Relaxed structures from a DFT study of a vacancy of Mo beside a vacancy of Se in free-standing monolayer 2H-MoSe2

They can include metastable forms and reference structures, such as a clean host or a free molecule. Learned potentials proposed many of the starting structures, and made any amorphous part.

A slab (Mo35Se71), relaxed in HSE06:
106
Lattice="19.6876 0 0 -9.8438 17.05 0 0 0 19" pbc="T T F"
Se -1.607 4.724 7.801
Se 1.607 4.73 7.795
Se 4.909 4.739 7.846
Se -3.276 7.564 7.85
Se 3.277 7.567 7.85
Se 13.124 7.58 7.849
Se -4.907 10.402 7.845
Se -1.635 10.411 7.846
Se 1.637 10.412 7.848
Se 11.477 10.437 7.85
Se -6.507 13.23 7.832
Se 6.502 13.225 7.844
Se -3.256 13.25 7.842
Se 0.001 13.256 7.847
Se 3.259 13.252 7.85
Se -8.082 16.052 7.823
Se -4.876 16.094 7.835
Se -1.631 16.107 7.846
Se 1.634 16.106 7.849
Se 3.16 1.907 7.886
Se 6.532 1.907 7.852
Se 9.845 1.905 7.853
Se 13.16 1.907 7.858
Se 16.533 1.895 7.909
Se 8.199 4.741 7.851
Se 11.49 4.74 7.852
Se 14.781 4.734 7.851
Se 0 7.577 7.851
Se 6.564 7.583 7.85
Se 9.843 7.585 7.851
Se 4.907 10.404 7.852
Se 8.207 10.438 7.854
Se 9.843 13.348 7.887
Se 4.89 16.095 7.851
Se 8.107 16.051 7.866
Mo 6.576 0.002 9.497
Mo 9.844 0.006 9.499
Mo 13.111 0.002 9.502
Se 0.001 1.073 9.498
Mo 8.191 2.848 9.498
Mo 11.498 2.847 9.5
Mo 4.88 2.866 9.494
Mo 14.809 2.865 9.505
Mo -1.445 2.986 9.506
Mo 1.448 2.985 9.494
Mo -3.257 5.668 9.502
Mo 0.001 5.667 9.5
Mo 3.258 5.669 9.498
Mo 6.553 5.688 9.499
Mo 9.844 5.689 9.499
Mo 13.136 5.688 9.5
Mo -4.915 8.513 9.498
Mo -1.64 8.519 9.499
Mo 1.64 8.519 9.5
Mo 4.915 8.513 9.501
Mo 8.204 8.536 9.501
Mo 11.484 8.536 9.499
Mo -6.544 11.349 9.495
Mo 6.543 11.349 9.505
Mo -3.268 11.357 9.497
Mo 0 11.36 9.5
Mo 3.268 11.357 9.503
Mo 9.844 11.399 9.5
Mo -8.086 14.217 9.499
Mo -4.889 14.192 9.493
Mo -1.631 14.207 9.498
Mo 1.63 14.207 9.501
Mo 4.888 14.192 9.506
Mo 8.086 14.215 9.501
Mo -6.508 17.026 9.481
Mo 6.507 17.023 9.52
Se 3.157 1.898 11.092
Se 6.529 1.908 11.141
Se 9.843 1.906 11.145
Se 13.156 1.907 11.146
Se 16.53 1.905 11.113
Se 4.908 4.735 11.148
Se 8.198 4.74 11.146
Se 11.489 4.741 11.148
Se -3.276 7.567 11.15
Se 0 7.577 11.148
Se 3.276 7.564 11.15
Se 9.845 7.585 11.148
Se 13.124 7.582 11.149
Se -4.907 10.404 11.148
Se 11.481 10.438 11.146
Se -3.26 13.252 11.15
Se 9.845 13.348 11.113
Se -8.111 16.054 11.132
Se -4.891 16.096 11.149
Se -1.606 4.73 11.205
Se 1.608 4.725 11.198
Se 14.779 4.738 11.153
Se 6.564 7.58 11.151
Se -1.637 10.412 11.151
Se 1.634 10.411 11.153
Se 4.906 10.402 11.154
Se 8.21 10.437 11.15
Se -6.503 13.226 11.156
Se 3.255 13.25 11.157
Se 6.506 13.228 11.167
Se -0.002 13.256 11.152
Se 8.079 16.049 11.179
Se -1.634 16.107 11.15
Se 1.63 16.107 11.153
Se 4.874 16.093 11.165

A slab (Mo35Se71, net moment 4 μB), relaxed in HSE06:
106
Lattice="19.6876 0 0 -9.8438 17.05 0 0 0 19" pbc="T T F"
Se 6.533 1.89 7.832
Se 9.844 1.891 7.82
Se 13.154 1.89 7.832
Se -1.616 4.75 7.82
Se 1.616 4.749 7.82
Se 4.903 4.724 7.827
Se 8.197 4.725 7.813
Se 11.491 4.725 7.813
Se 14.785 4.724 7.827
Se -3.278 7.586 7.814
Se 0 7.581 7.833
Se 3.278 7.586 7.814
Se 6.559 7.571 7.808
Se 9.844 7.569 7.807
Se 13.129 7.571 7.808
Se -4.92 10.423 7.813
Se -1.639 10.427 7.816
Se 1.639 10.427 7.816
Se 4.92 10.423 7.812
Se 8.203 10.416 7.816
Se 11.485 10.416 7.817
Se -6.564 13.267 7.828
Se -3.284 13.268 7.825
Se 0 13.27 7.821
Se 3.284 13.267 7.824
Se 6.563 13.266 7.827
Se -4.939 16.099 7.842
Se -1.65 16.109 7.83
Se 1.649 16.109 7.829
Se 4.938 16.099 7.84
Se 3.177 1.885 7.886
Se 16.511 1.886 7.884
Se 9.844 13.271 7.853
Se 8.286 16.149 7.963
Se -8.29 16.15 7.969
Mo 6.552 -0.001 9.487
Mo 9.844 0.003 9.474
Mo 13.136 -0.001 9.486
Mo 4.896 2.838 9.485
Mo 8.195 2.836 9.469
Mo 11.492 2.836 9.469
Mo 14.791 2.838 9.485
Mo -3.273 5.702 9.472
Mo 0 5.692 9.497
Mo 3.273 5.702 9.472
Mo 6.555 5.678 9.462
Mo 9.844 5.675 9.458
Mo 13.132 5.678 9.462
Mo -4.923 8.527 9.461
Mo -1.645 8.538 9.471
Mo 1.644 8.538 9.47
Mo 4.923 8.526 9.46
Mo 8.202 8.514 9.458
Mo 11.486 8.514 9.459
Mo -6.556 11.356 9.47
Mo -3.28 11.368 9.468
Mo 0 11.374 9.469
Mo 3.28 11.367 9.467
Mo 6.556 11.356 9.469
Mo 9.844 11.352 9.476
Mo -4.922 14.204 9.486
Mo -1.64 14.211 9.474
Mo 1.64 14.211 9.474
Mo 4.921 14.204 9.485
Mo 8.187 14.16 9.514
Mo 11.5 14.16 9.517
Mo -6.565 17.007 9.517
Mo 6.564 17.007 9.514
Mo -1.639 2.977 9.564
Mo 1.639 2.977 9.565
Se 0 1.729 10.786
Se 6.552 1.901 11.128
Se 9.844 1.899 11.119
Se 13.136 1.901 11.128
Se 4.917 4.74 11.119
Se 8.201 4.735 11.111
Se 11.486 4.735 11.111
Se 14.77 4.74 11.118
Se -3.29 7.598 11.12
Se 0 7.609 11.125
Se 3.29 7.598 11.12
Se 6.562 7.572 11.109
Se 9.844 7.568 11.107
Se 13.125 7.572 11.109
Se -4.918 10.413 11.117
Se -1.64 10.43 11.12
Se 1.64 10.43 11.12
Se 4.918 10.413 11.117
Se 8.197 10.4 11.116
Se 11.49 10.399 11.116
Se -6.536 13.226 11.15
Se 6.536 13.226 11.148
Se -3.274 13.255 11.126
Se 0 13.264 11.123
Se 3.274 13.255 11.125
Se -1.639 16.105 11.127
Se 1.639 16.105 11.127
Se 3.26 1.872 11.159
Se 16.428 1.871 11.158
Se -1.665 4.803 11.192
Se 1.666 4.803 11.193
Se 9.843 13.225 11.152
Se -8.202 16.036 11.166
Se 8.205 16.037 11.16
Se -4.913 16.081 11.155
Se 4.914 16.082 11.153

A slab (Mo35Se71, net moment 2 μB), relaxed in HSE06:
106
Lattice="19.6876 0 0 -9.8438 17.05 0 0 0 19" pbc="T T F"
Se -1.608 4.784 7.786
Se 1.607 4.784 7.787
Se -3.28 7.59 7.849
Se -0.001 7.619 7.847
Se 3.279 7.59 7.849
Se 6.556 7.57 7.849
Se 13.13 7.57 7.849
Se -4.914 10.414 7.847
Se -1.64 10.437 7.847
Se 1.638 10.437 7.847
Se 4.913 10.414 7.847
Se -6.533 13.236 7.836
Se 6.531 13.235 7.836
Se -3.274 13.265 7.849
Se -0.001 13.275 7.848
Se 3.272 13.265 7.849
Se -4.915 16.093 7.835
Se 4.911 16.092 7.834
Se 3.12 1.902 7.913
Se 6.514 1.906 7.858
Se 9.843 1.904 7.853
Se 13.172 1.905 7.857
Se 16.567 1.901 7.913
Se 4.896 4.734 7.851
Se 8.193 4.731 7.853
Se 11.493 4.731 7.853
Se 14.79 4.734 7.85
Se 9.843 7.566 7.85
Se 8.199 10.406 7.852
Se 11.487 10.406 7.851
Se 9.843 13.251 7.859
Se -8.193 16.057 7.894
Se -1.645 16.117 7.852
Se 1.643 16.117 7.852
Se 8.19 16.057 7.893
Mo 6.547 0.003 9.5
Mo 9.843 0.012 9.5
Mo 13.138 0.003 9.5
Se -0.002 1.187 9.502
Mo 8.184 2.84 9.5
Mo 11.503 2.84 9.5
Mo 4.862 2.861 9.501
Mo 14.824 2.86 9.5
Mo -1.443 3.068 9.5
Mo 1.442 3.067 9.501
Mo -3.259 5.696 9.5
Mo -0.001 5.719 9.5
Mo 3.258 5.696 9.501
Mo 6.544 5.679 9.5
Mo 9.843 5.675 9.5
Mo 13.142 5.679 9.5
Mo -4.919 8.525 9.5
Mo -1.643 8.547 9.5
Mo 1.642 8.547 9.5
Mo 4.918 8.525 9.5
Mo 8.199 8.512 9.5
Mo 11.487 8.512 9.5
Mo -6.55 11.349 9.5
Mo 6.549 11.35 9.5
Mo 9.843 11.348 9.501
Mo -3.279 11.371 9.5
Mo -0.001 11.382 9.5
Mo 3.277 11.371 9.5
Mo -8.16 14.144 9.501
Mo 8.158 14.143 9.501
Mo -4.913 14.205 9.5
Mo -1.639 14.218 9.5
Mo 1.637 14.218 9.5
Mo 4.911 14.205 9.5
Mo -6.544 16.992 9.501
Mo 6.541 16.989 9.5
Se 3.121 1.903 11.089
Se 6.515 1.906 11.143
Se 9.843 1.904 11.147
Se 13.172 1.906 11.143
Se 16.567 1.902 11.087
Se 4.897 4.734 11.15
Se 8.193 4.731 11.147
Se 11.494 4.731 11.147
Se 14.79 4.734 11.149
Se 9.843 7.566 11.15
Se 8.199 10.406 11.149
Se 11.488 10.405 11.149
Se 9.843 13.251 11.143
Se -8.191 16.056 11.109
Se -1.645 16.117 11.148
Se 1.643 16.117 11.148
Se 8.19 16.057 11.108
Se -1.608 4.785 11.213
Se 1.607 4.784 11.214
Se -3.28 7.59 11.15
Se -0.001 7.619 11.153
Se 3.279 7.591 11.151
Se 6.556 7.57 11.151
Se 13.13 7.57 11.151
Se -4.914 10.414 11.153
Se -1.64 10.437 11.152
Se 1.638 10.437 11.153
Se 4.913 10.414 11.153
Se -6.532 13.235 11.165
Se 6.53 13.235 11.165
Se -3.273 13.265 11.151
Se -0.001 13.275 11.152
Se 3.271 13.265 11.151
Se -4.914 16.092 11.166
Se 4.911 16.092 11.167

A slab (Mo35Se71), relaxed in HSE06:
106
Lattice="19.6876 0 0 -9.8438 17.05 0 0 0 19" pbc="T T F"
Se -1.606 4.792 7.784
Se 1.606 4.793 7.783
Se -3.28 7.591 7.85
Se 0 7.626 7.846
Se 3.28 7.592 7.85
Se 6.557 7.567 7.85
Se 13.131 7.567 7.849
Se -4.914 10.412 7.846
Se -1.639 10.439 7.847
Se 1.64 10.439 7.848
Se 4.914 10.412 7.848
Se -6.532 13.232 7.835
Se 6.53 13.23 7.838
Se -3.272 13.264 7.848
Se 0 13.275 7.848
Se -4.906 16.089 7.827
Se 4.91 16.089 7.832
Se 3.11 1.902 7.915
Se 6.513 1.904 7.856
Se 9.844 1.902 7.853
Se 13.176 1.903 7.858
Se 16.578 1.899 7.921
Se 4.895 4.731 7.851
Se 8.193 4.728 7.853
Se 11.495 4.728 7.854
Se 14.793 4.73 7.852
Se 9.844 7.562 7.851
Se 8.199 10.402 7.852
Se 11.487 10.402 7.851
Se 9.843 13.247 7.856
Se 3.273 13.263 7.85
Se -8.184 16.055 7.89
Se -1.643 16.116 7.851
Se 1.644 16.115 7.852
Se 8.19 16.054 7.902
Mo 6.548 0.001 9.499
Mo 9.844 0.01 9.5
Mo 13.139 0.001 9.501
Se 0 1.195 9.499
Mo 8.184 2.837 9.5
Mo 11.505 2.837 9.5
Mo 4.86 2.857 9.498
Mo 14.828 2.857 9.501
Mo -1.432 3.083 9.501
Mo 1.432 3.082 9.498
Mo -3.257 5.698 9.501
Mo 0.001 5.729 9.5
Mo 3.258 5.697 9.5
Mo 6.544 5.676 9.5
Mo 9.844 5.672 9.5
Mo 13.144 5.676 9.5
Mo -4.92 8.524 9.5
Mo -1.643 8.55 9.5
Mo 1.643 8.55 9.501
Mo 4.919 8.524 9.501
Mo 8.2 8.508 9.501
Mo 11.488 8.508 9.5
Mo -6.551 11.347 9.499
Mo 6.55 11.346 9.502
Mo 9.844 11.345 9.501
Mo -3.279 11.371 9.5
Mo 0 11.383 9.501
Mo 3.279 11.37 9.502
Mo -8.159 14.141 9.499
Mo 8.159 14.139 9.501
Mo -4.912 14.204 9.498
Mo -1.638 14.218 9.5
Mo 1.638 14.217 9.501
Mo 4.911 14.203 9.502
Mo -6.538 16.979 9.495
Mo 6.537 16.978 9.505
Se 3.109 1.899 11.078
Se 6.512 1.903 11.142
Se 9.844 1.903 11.147
Se 13.175 1.903 11.143
Se 16.578 1.902 11.085
Se 4.895 4.73 11.148
Se 8.193 4.728 11.147
Se 11.495 4.728 11.147
Se 14.793 4.731 11.149
Se 11.488 10.402 11.149
Se 9.844 13.247 11.144
Se -8.193 16.056 11.097
Se -1.644 16.116 11.148
Se 1.643 16.116 11.149
Se 8.183 16.054 11.109
Se -1.605 4.793 11.217
Se 1.606 4.791 11.215
Se -3.28 7.592 11.151
Se 0 7.626 11.154
Se 3.28 7.59 11.151
Se 6.557 7.566 11.152
Se 9.844 7.562 11.15
Se 13.131 7.567 11.151
Se -4.914 10.413 11.153
Se -1.64 10.439 11.153
Se 1.639 10.438 11.154
Se 4.914 10.412 11.155
Se 8.2 10.401 11.15
Se -6.531 13.232 11.162
Se 6.531 13.231 11.166
Se -3.273 13.264 11.15
Se -0.001 13.275 11.153
Se 3.271 13.263 11.153
Se -4.911 16.09 11.167
Se 4.906 16.089 11.172

A slab (Mo35Se71, charge +2), relaxed in HSE06:
106
Lattice="19.6876 0 0 -9.8438 17.05 0 0 0 19" pbc="T T F"
Se 9.845 1.902 7.847
Se 4.908 4.744 7.843
Se 8.198 4.727 7.847
Se 11.491 4.727 7.849
Se 14.78 4.742 7.847
Se -1.62 4.772 7.791
Se 1.619 4.774 7.788
Se -3.282 7.588 7.848
Se 3.281 7.59 7.845
Se 6.56 7.566 7.842
Se 9.844 7.558 7.847
Se 13.128 7.565 7.844
Se -4.916 10.408 7.848
Se -1.639 10.435 7.846
Se 1.638 10.435 7.845
Se 4.915 10.409 7.847
Se 8.202 10.393 7.846
Se 11.486 10.393 7.846
Se -6.511 13.212 7.804
Se 6.509 13.213 7.804
Se 0 13.279 7.847
Se -4.944 16.096 7.829
Se 4.945 16.096 7.831
Se 3.159 1.919 7.885
Se 6.523 1.906 7.854
Se 13.166 1.906 7.857
Se 16.53 1.917 7.894
Se -0.001 7.603 7.851
Se 9.843 13.244 7.868
Se -3.277 13.27 7.851
Se 3.276 13.27 7.852
Se -1.651 16.122 7.851
Se 1.652 16.122 7.852
Se -8.25 16.026 7.956
Se 8.245 16.025 7.955
Mo 6.528 0.002 9.498
Mo 9.843 0.015 9.5
Mo 13.159 0.002 9.501
Se 0.001 1.214 9.5
Mo 8.189 2.838 9.499
Mo 11.498 2.837 9.5
Mo 4.874 2.871 9.497
Mo 14.814 2.87 9.503
Mo -1.496 3.045 9.503
Mo 1.499 3.045 9.497
Mo -3.265 5.693 9.501
Mo 0 5.687 9.5
Mo 3.266 5.694 9.498
Mo 6.552 5.679 9.498
Mo 9.844 5.669 9.499
Mo 13.136 5.678 9.501
Mo -1.645 8.542 9.5
Mo 1.645 8.543 9.499
Mo 4.924 8.517 9.498
Mo 8.198 8.506 9.498
Mo 11.49 8.506 9.499
Mo 14.763 8.517 9.5
Mo 9.844 11.331 9.499
Mo -3.281 11.37 9.5
Mo 0 11.382 9.5
Mo 3.28 11.37 9.499
Mo 6.56 11.352 9.499
Mo 13.127 11.352 9.5
Mo -8.096 14.102 9.499
Mo 8.095 14.099 9.5
Mo -4.941 14.204 9.499
Mo -1.641 14.226 9.5
Mo 1.64 14.226 9.5
Mo 4.94 14.204 9.5
Mo -6.555 17.042 9.496
Mo 6.552 17.038 9.504
Se -8.246 16.026 11.047
Se 8.245 16.023 11.045
Se 3.16 1.919 11.108
Se 6.522 1.907 11.142
Se 13.164 1.906 11.146
Se 16.53 1.918 11.114
Se 8.197 4.727 11.15
Se 0.001 7.603 11.148
Se 9.843 13.242 11.13
Se -3.277 13.27 11.148
Se 3.276 13.269 11.148
Se -1.652 16.122 11.148
Se 1.65 16.121 11.149
Se 9.843 1.903 11.152
Se 4.908 4.743 11.151
Se 11.49 4.727 11.151
Se 14.779 4.743 11.156
Se -1.619 4.775 11.212
Se 1.621 4.773 11.208
Se -3.281 7.59 11.154
Se 3.282 7.589 11.151
Se 6.559 7.565 11.154
Se 9.843 7.558 11.151
Se 13.128 7.566 11.156
Se -4.916 10.409 11.151
Se -1.639 10.435 11.154
Se 1.639 10.435 11.154
Se 4.915 10.408 11.15
Se 8.202 10.393 11.151
Se 11.486 10.393 11.152
Se -6.51 13.213 11.194
Se 6.509 13.211 11.195
Se -0.001 13.279 11.152
Se -4.946 16.097 11.168
Se 4.941 16.094 11.172

A slab (Mo35Se71, charge -1, net moment 1 μB), relaxed in r2SCAN+rVV10:
106
Lattice="19.822 0 0 -9.911 17.1663 0 0 0 19" pbc="T T F"
Se -1.615 4.789 7.785
Se 1.616 4.791 7.783
Se 4.931 4.759 7.846
Se 8.251 4.765 7.848
Se 11.573 4.765 7.849
Se 14.893 4.758 7.848
Se -3.299 7.628 7.844
Se 3.301 7.629 7.843
Se 6.605 7.626 7.845
Se 9.912 7.627 7.846
Se 13.219 7.625 7.845
Se 0.001 7.653 7.841
Se -4.943 10.48 7.841
Se -1.648 10.494 7.841
Se 1.649 10.494 7.841
Se 4.944 10.48 7.841
Se 8.26 10.496 7.847
Se 11.563 10.495 7.846
Se -6.573 13.329 7.841
Se -3.287 13.344 7.841
Se 3.289 13.345 7.841
Se 6.574 13.329 7.843
Se 0.001 13.351 7.842
Se -8.175 16.178 7.84
Se -4.917 16.2 7.832
Se -1.645 16.216 7.843
Se 1.647 16.216 7.843
Se 4.922 16.201 7.834
Se 8.182 16.178 7.849
Se 3.138 1.905 7.906
Se 6.563 1.915 7.85
Se 9.912 1.914 7.85
Se 13.261 1.915 7.851
Se 16.687 1.903 7.911
Se 9.911 13.393 7.86
Mo 6.618 -0.001 9.501
Mo 9.912 0.003 9.501
Mo 13.206 -0.001 9.502
Se 0.002 1.121 9.496
Mo 4.897 2.871 9.5
Mo 8.241 2.859 9.501
Mo 11.583 2.859 9.501
Mo 14.927 2.87 9.502
Mo -1.432 3.053 9.501
Mo 1.435 3.053 9.499
Mo -3.276 5.722 9.501
Mo 0.001 5.74 9.5
Mo 3.278 5.722 9.5
Mo 6.591 5.719 9.5
Mo 9.912 5.719 9.501
Mo 13.233 5.719 9.501
Mo -4.947 8.578 9.501
Mo -1.651 8.591 9.5
Mo 1.653 8.591 9.5
Mo 4.949 8.578 9.501
Mo 8.258 8.582 9.501
Mo 11.565 8.582 9.501
Mo -6.588 11.424 9.501
Mo -3.294 11.439 9.501
Mo 0.001 11.445 9.501
Mo 3.295 11.439 9.501
Mo 6.589 11.424 9.501
Mo 9.912 11.457 9.501
Mo -8.203 14.291 9.5
Mo -4.926 14.295 9.5
Mo -1.643 14.304 9.501
Mo 1.645 14.304 9.501
Mo 4.927 14.295 9.502
Mo 8.204 14.291 9.501
Mo -6.568 17.095 9.498
Mo 6.57 17.095 9.505
Se 3.136 1.905 11.091
Se 16.687 1.906 11.095
Se 9.912 13.393 11.141
Se 6.562 1.915 11.151
Se 9.912 1.914 11.152
Se 13.261 1.915 11.152
Se -1.614 4.79 11.217
Se 1.616 4.79 11.216
Se 4.93 4.759 11.154
Se 8.25 4.765 11.153
Se 11.573 4.765 11.154
Se 14.893 4.759 11.155
Se -3.299 7.628 11.158
Se 3.3 7.628 11.157
Se 6.604 7.625 11.156
Se 9.912 7.627 11.156
Se 13.219 7.626 11.157
Se 0.001 7.652 11.159
Se -4.943 10.48 11.161
Se -1.648 10.493 11.16
Se 1.649 10.493 11.16
Se 4.944 10.48 11.161
Se 8.261 10.495 11.155
Se 11.563 10.496 11.155
Se -6.573 13.329 11.159
Se -3.287 13.344 11.161
Se 3.288 13.344 11.161
Se 6.574 13.329 11.161
Se 0.001 13.351 11.16
Se -8.184 16.179 11.151
Se -4.92 16.201 11.169
Se -1.645 16.216 11.159
Se 1.647 16.215 11.159
Se 4.919 16.2 11.171
Se 8.179 16.178 11.16

A slab (Mo35Se71, charge -1, net moment 1 μB), relaxed in r2SCAN+rVV10:
106
Lattice="19.822 0 0 -9.911 17.1663 0 0 0 19" pbc="T T F"
Se 3.265 1.899 7.84
Se 6.602 1.914 7.847
Se 9.912 1.912 7.847
Se 13.222 1.914 7.849
Se 16.559 1.895 7.847
Se -1.644 4.726 7.836
Se 1.645 4.727 7.835
Se 4.955 4.773 7.848
Se 8.261 4.776 7.843
Se 11.563 4.776 7.844
Se -3.299 7.619 7.837
Se 0 7.601 7.848
Se 3.3 7.62 7.836
Se 6.612 7.639 7.844
Se 9.912 7.645 7.845
Se 13.211 7.638 7.845
Se -4.94 10.477 7.84
Se -1.645 10.472 7.84
Se 1.645 10.472 7.84
Se 4.941 10.478 7.841
Se 8.265 10.52 7.845
Se 11.557 10.519 7.844
Se -6.555 13.329 7.836
Se -3.278 13.335 7.838
Se 0.001 13.335 7.841
Se 3.279 13.335 7.839
Se 6.556 13.33 7.839
Se -8.158 16.191 7.849
Se -4.903 16.203 7.837
Se -1.636 16.205 7.837
Se 1.637 16.205 7.838
Se 4.905 16.202 7.841
Se 14.869 4.772 7.851
Se 9.911 13.45 7.878
Se 8.162 16.192 7.859
Se 0.001 1.115 9.518
Mo -1.642 2.868 9.503
Mo 1.645 2.867 9.499
Mo 4.941 2.867 9.499
Mo 8.257 2.869 9.5
Mo 11.566 2.869 9.501
Mo 14.882 2.866 9.503
Mo -3.297 5.724 9.501
Mo 0.001 5.684 9.499
Mo 3.298 5.725 9.498
Mo 6.611 5.731 9.499
Mo 9.912 5.733 9.5
Mo 13.212 5.73 9.501
Mo -4.946 8.575 9.499
Mo -1.651 8.567 9.499
Mo 1.652 8.567 9.499
Mo 4.947 8.576 9.499
Mo 8.262 8.604 9.499
Mo 11.561 8.604 9.499
Mo -6.586 11.431 9.498
Mo -3.287 11.43 9.499
Mo 0 11.427 9.499
Mo 3.288 11.43 9.5
Mo 6.586 11.431 9.5
Mo 9.912 11.49 9.499
Mo -8.153 14.341 9.498
Mo -4.915 14.288 9.498
Mo -1.639 14.296 9.499
Mo 1.639 14.296 9.5
Mo 4.915 14.287 9.502
Mo 8.155 14.339 9.501
Mo -6.534 17.163 9.497
Mo -3.269 17.161 9.499
Mo 0 17.162 9.5
Mo 3.269 17.16 9.501
Mo 6.533 17.159 9.505
Se 4.954 4.773 11.149
Se 0.001 7.601 11.149
Se 9.912 13.449 11.121
Se -8.163 16.191 11.141
Se 3.264 1.897 11.156
Se 6.601 1.914 11.151
Se 9.911 1.912 11.153
Se 13.221 1.914 11.154
Se 16.56 1.897 11.16
Se -1.643 4.73 11.165
Se 1.646 4.728 11.162
Se 8.26 4.776 11.156
Se 11.562 4.776 11.157
Se 14.869 4.773 11.152
Se -3.299 7.62 11.162
Se 3.3 7.62 11.161
Se 6.612 7.639 11.154
Se 9.912 7.646 11.154
Se 13.211 7.64 11.154
Se -4.94 10.478 11.157
Se -1.645 10.472 11.158
Se 1.645 10.471 11.158
Se 4.941 10.477 11.158
Se 8.266 10.52 11.154
Se 11.558 10.52 11.153
Se -6.555 13.329 11.16
Se -3.278 13.335 11.159
Se 0 13.335 11.158
Se 3.278 13.334 11.161
Se 6.556 13.328 11.163
Se -4.905 16.202 11.159
Se -1.637 16.205 11.162
Se 1.636 16.204 11.163
Se 4.902 16.201 11.164
Se 8.154 16.187 11.155

A slab (Mo35Se71, charge -1, net moment 3 μB), relaxed in r2SCAN+rVV10:
106
Lattice="19.822 0 0 -9.911 17.1663 0 0 0 19" pbc="T T F"
Se 6.57 1.901 7.819
Se 9.91 1.904 7.806
Se 13.251 1.901 7.819
Se -1.61 4.757 7.829
Se 1.609 4.757 7.83
Se 4.926 4.756 7.821
Se 8.249 4.76 7.799
Se 11.572 4.76 7.799
Se 14.895 4.755 7.821
Se -3.293 7.631 7.811
Se -0.001 7.621 7.838
Se 3.291 7.631 7.81
Se 6.598 7.627 7.801
Se 9.91 7.626 7.799
Se 13.222 7.626 7.801
Se -4.953 10.495 7.81
Se -1.651 10.495 7.814
Se 1.648 10.495 7.813
Se 4.95 10.495 7.809
Se 8.258 10.496 7.813
Se 11.562 10.496 7.813
Se -6.612 13.363 7.828
Se -3.311 13.361 7.82
Se -0.001 13.358 7.814
Se 3.308 13.36 7.819
Se 6.609 13.362 7.828
Se -5 16.223 7.848
Se -1.666 16.217 7.816
Se 1.663 16.217 7.816
Se 4.996 16.222 7.847
Se 3.179 1.903 7.88
Se 16.643 1.901 7.882
Se 9.91 13.375 7.854
Se -8.373 16.274 7.986
Se 8.367 16.271 7.984
Mo 6.597 -0.001 9.482
Mo 9.91 0 9.466
Mo 13.222 -0.001 9.482
Mo 4.926 2.857 9.485
Mo 8.248 2.856 9.459
Mo 11.573 2.856 9.459
Mo 14.895 2.856 9.485
Mo -3.287 5.737 9.476
Mo -0.001 5.722 9.511
Mo 3.285 5.738 9.475
Mo 6.598 5.719 9.457
Mo 9.91 5.715 9.451
Mo 13.223 5.719 9.457
Mo -4.951 8.583 9.462
Mo -1.655 8.594 9.477
Mo 1.653 8.594 9.477
Mo 4.949 8.583 9.462
Mo 8.255 8.577 9.457
Mo 11.565 8.577 9.457
Mo -6.6 11.436 9.473
Mo -3.301 11.447 9.47
Mo 3.299 11.447 9.469
Mo 6.598 11.436 9.473
Mo 9.91 11.436 9.479
Mo -0.001 11.451 9.471
Mo -8.24 14.271 9.523
Mo -4.957 14.303 9.49
Mo -1.653 14.31 9.472
Mo 1.65 14.309 9.471
Mo 4.953 14.302 9.489
Mo 8.238 14.269 9.522
Mo -6.622 17.155 9.546
Mo 6.619 17.15 9.545
Mo -1.629 2.961 9.575
Mo 1.629 2.959 9.575
Se 0 1.642 10.723
Se 6.597 1.915 11.129
Se 9.91 1.912 11.113
Se 13.223 1.914 11.129
Se 4.95 4.772 11.121
Se 8.256 4.766 11.108
Se 11.564 4.766 11.108
Se 14.87 4.771 11.121
Se -3.309 7.644 11.131
Se 3.307 7.644 11.131
Se 6.605 7.624 11.113
Se 9.91 7.619 11.108
Se 13.215 7.623 11.113
Se -0.001 7.656 11.142
Se -4.95 10.483 11.124
Se -1.652 10.501 11.13
Se 1.65 10.501 11.13
Se 4.947 10.483 11.124
Se 8.253 10.474 11.124
Se 11.567 10.474 11.124
Se -3.295 13.349 11.133
Se 3.293 13.349 11.133
Se -0.001 13.357 11.128
Se -1.65 16.217 11.129
Se 1.647 16.217 11.128
Se 3.284 1.908 11.178
Se 16.537 1.906 11.177
Se -1.669 4.809 11.201
Se 1.668 4.808 11.2
Se -6.581 13.321 11.16
Se 6.578 13.32 11.16
Se 9.91 13.325 11.162
Se -8.255 16.153 11.189
Se -4.944 16.199 11.163
Se 4.94 16.198 11.163
Se 8.25 16.151 11.189
